Relaxed surfaces of BaTe3La3Sb (P4/mmm)

Miller indices refer to the conventional cell with roughly a = 4.6 Å, c = 13.3 Å. A slab's termination, or an adsorbate's site, needn't be the most stable one. Unless it was free, the lattice is the bulk crystal's, which may come from another functional.

A (001) slab with BaTe beyond the crystal's formula (Ba2La3SbTe4), relaxed in r2SCAN+rVV10:
10
Lattice="4.6655 0 0 0 4.6655 0 0 0 29.0152" pbc="T T F"
Ba 0 0 7.898
Te 2.333 2.333 7.96
Te 0 0 11.248
La 2.333 2.333 11.344
La 0 0 14.508
Sb 2.333 2.333 14.508
La 2.333 2.333 17.671
Te 0 0 17.767
Ba 0 0 21.117
Te 2.333 2.333 21.055

A (001) slab with BaLa2Te3 beyond the crystal's formula (Ba2La5SbTe6), relaxed in r2SCAN+rVV10:
14
Lattice="4.6655 0 0 0 4.6655 0 0 0 35.8568" pbc="T T F"
Te 0 0 7.81
La 2.333 2.333 8.24
Ba 0 0 11.294
Te 2.333 2.333 11.405
Te 0 0 14.699
La 2.333 2.333 14.718
La 0 0 17.928
Sb 2.333 2.333 17.928
La 2.333 2.333 21.139
Te 0 0 21.158
Te 2.333 2.333 24.452
Ba 0 0 24.562
La 2.333 2.333 27.616
Te 0 0 28.047

A (001) slab with La3SbTe2 beyond the crystal's formula (BaLa6Sb2Te5), relaxed in r2SCAN+rVV10:
14
Lattice="4.6655 0 0 0 4.6655 0 0 0 35.4813" pbc="T T F"
Te 0 0 7.742
La 2.333 2.333 8.114
La 0 0 11.097
Sb 2.333 2.333 11.183
La 2.333 2.333 14.333
Te 0 0 14.353
Ba 0 0 17.741
Te 2.333 2.333 17.741
Te 0 0 21.128
La 2.333 2.333 21.148
Sb 2.333 2.333 24.298
La 0 0 24.385
La 2.333 2.333 27.368
Te 0 0 27.74
